Relaxed structures: Fm-3m PbTe(110) on Pm-3m Rb3AuO(110)

3 cells of PbTe(110) on 2 of Rb3AuO(110), with [1-1-2] along [1-10]; the film is strained by −3.1% and −3.1% in the plane and +2.5% along its normal. The learned potential PET-MAD placed the film on the substrate, for up to three pairs of terminations. DFT then relaxed up to 6 Å on each side of the interface, with the rest of the substrate held and the rest of the film rigid, and the same atoms of each slab alone.

The interface (12 Au, 12 O, 30 Pb, 36 Rb and 30 Te atoms), relaxed in r2SCAN+rVV10:
120
Lattice="0 7.7249 0 -10.9247 0 0 0 0 60.48" pbc="T T F"
Rb -8.191 2.153 7.424
Rb -2.729 2.153 7.424
Rb -10.922 7.263 8.836
Rb -5.46 7.263 8.836
O -8.199 0.12 8.887
O -2.737 0.12 8.887
Au -5.463 3.554 9.184
Au -0.001 3.554 9.184
Rb -8.194 5.566 10.6
Rb -2.731 5.566 10.6
Rb -8.19 1.661 11.103
Rb -2.727 1.661 11.103
Au -5.462 0 12.761
Au 0 0 12.761
O -8.194 3.862 12.761
Rb -5.462 3.862 12.761
O -2.731 3.862 12.761
Rb 0 3.862 12.761
Rb -8.194 1.931 14.692
Rb -2.731 1.931 14.692
Rb -8.194 5.794 14.692
Rb -2.731 5.794 14.692
O -8.194 0 16.624
Rb -5.462 0 16.624
O -2.731 0 16.624
Rb 0 0 16.624
Au -5.462 3.862 16.624
Au 0 3.862 16.624
Rb -8.194 1.931 18.555
Rb -2.731 1.931 18.555
Rb -8.194 5.794 18.555
Rb -2.731 5.794 18.555
Au -5.462 0 20.486
Au 0 0 20.486
O -8.194 3.862 20.486
Rb -5.462 3.862 20.486
O -2.731 3.862 20.486
Rb 0 3.862 20.486
Rb -8.194 1.931 22.417
Rb -2.731 1.931 22.417
Rb -8.194 5.794 22.417
Rb -2.731 5.794 22.417
O -8.194 0 24.349
Rb -5.462 0 24.349
O -2.731 0 24.349
Rb 0 0 24.349
Au -5.462 3.862 24.349
Au 0 3.862 24.349
Rb -2.771 5.665 25.924
Rb -8.066 5.513 26.001
Rb -8.188 1.689 26.485
Rb -2.836 1.762 26.618
Au -5.472 7.346 27.694
O -8.125 3.98 28.11
Au -0.085 7.594 28.101
Rb -10.512 3.34 28.775
Rb -5.928 2.838 29.08
O -3.045 3.297 29.141
Rb -2.857 5.987 29.338
Rb -8.208 6.122 29.666
Pb -2.569 2.681 31.08
Pb -0.056 0.467 31.373
Te -8.339 1.948 31.683
Te -0.502 5.165 31.809
Te -4.474 7.566 31.854
Pb -6.087 4.996 32.228
Pb -6.356 1.046 34.029
Te -4.276 3.512 33.992
Pb -9.831 3.563 34.041
Pb -2.589 6.241 34.09
Te -0.781 1.043 34.238
Te -8.019 6.126 34.164
Te -8.044 2.304 36.489
Pb -2.582 2.304 36.489
Pb -6.223 4.879 36.489
Te -0.761 4.879 36.489
Pb -9.865 7.454 36.489
Te -4.402 7.454 36.489
Pb -6.223 1.016 38.848
Te -0.761 1.016 38.848
Pb -9.865 3.592 38.848
Te -4.402 3.592 38.848
Te -8.044 6.167 38.848
Pb -2.582 6.167 38.848
Te -8.044 2.304 41.207
Pb -2.582 2.304 41.207
Pb -6.223 4.879 41.207
Te -0.761 4.879 41.207
Pb -9.865 7.454 41.207
Te -4.402 7.454 41.207
Pb -6.223 1.016 43.566
Te -0.761 1.016 43.566
Pb -9.865 3.592 43.566
Te -4.402 3.592 43.566
Te -8.044 6.167 43.566
Pb -2.582 6.167 43.566
Te -8.044 2.304 45.926
Pb -2.582 2.304 45.926
Pb -6.223 4.879 45.926
Te -0.761 4.879 45.926
Pb -9.865 7.454 45.926
Te -4.402 7.454 45.926
Pb -6.223 1.016 48.285
Te -0.761 1.016 48.285
Pb -9.865 3.592 48.285
Te -4.402 3.592 48.285
Te -8.044 6.167 48.285
Pb -2.582 6.167 48.285
Te -8.046 2.302 50.738
Te -0.763 4.877 50.738
Te -4.404 7.452 50.738
Pb -2.58 2.303 50.889
Pb -6.221 4.878 50.889
Pb -9.863 7.453 50.889
Pb -6.225 1.019 52.86
Pb -9.866 3.594 52.86
Pb -2.583 6.169 52.86
Te -0.766 1.008 53.051
Te -4.408 3.583 53.051
Te -8.049 6.158 53.051

The strained slab of Fm-3m PbTe(110) alone (30 Pb and 30 Te atoms), relaxed in r2SCAN+rVV10:
60
Lattice="0 7.7249 0 -10.9247 0 0 0 0 34.56" pbc="T T F"
Te -8.049 2.32 6.618
Te -0.765 4.894 6.618
Te -4.407 7.469 6.618
Pb -2.574 2.341 6.866
Pb -6.215 4.916 6.865
Pb -9.857 7.491 6.865
Pb -6.228 1.032 8.78
Pb -9.869 3.607 8.78
Pb -2.586 6.182 8.78
Te -0.77 1.029 8.961
Te -4.412 3.604 8.962
Te -8.053 6.179 8.961
Te -8.049 2.32 11.378
Pb -2.586 2.32 11.378
Pb -6.228 4.895 11.378
Te -0.766 4.895 11.378
Pb -9.87 7.47 11.378
Te -4.407 7.47 11.378
Pb -6.228 1.033 13.737
Te -0.766 1.033 13.737
Pb -9.87 3.608 13.737
Te -4.407 3.608 13.737
Te -8.049 6.183 13.737
Pb -2.586 6.183 13.737
Te -8.049 2.32 16.096
Pb -2.586 2.32 16.096
Pb -6.228 4.895 16.096
Te -0.766 4.895 16.096
Pb -9.87 7.47 16.096
Te -4.407 7.47 16.096
Pb -6.228 1.033 18.455
Te -0.766 1.033 18.455
Pb -9.87 3.608 18.455
Te -4.407 3.608 18.455
Te -8.049 6.183 18.455
Pb -2.586 6.183 18.455
Te -8.049 2.32 20.814
Pb -2.586 2.32 20.814
Pb -6.228 4.895 20.814
Te -0.766 4.895 20.814
Pb -9.87 7.47 20.814
Te -4.407 7.47 20.814
Pb -6.228 1.033 23.173
Te -0.766 1.033 23.173
Pb -9.87 3.608 23.173
Te -4.407 3.608 23.173
Te -8.049 6.183 23.173
Pb -2.586 6.183 23.173
Te -8.051 2.318 25.627
Te -0.767 4.894 25.627
Te -4.409 7.468 25.627
Pb -2.585 2.319 25.778
Pb -6.226 4.894 25.778
Pb -9.868 7.469 25.778
Pb -6.23 1.035 27.749
Pb -9.871 3.61 27.749
Pb -2.588 6.185 27.749
Te -0.771 1.024 27.94
Te -4.412 3.599 27.94
Te -8.054 6.174 27.94
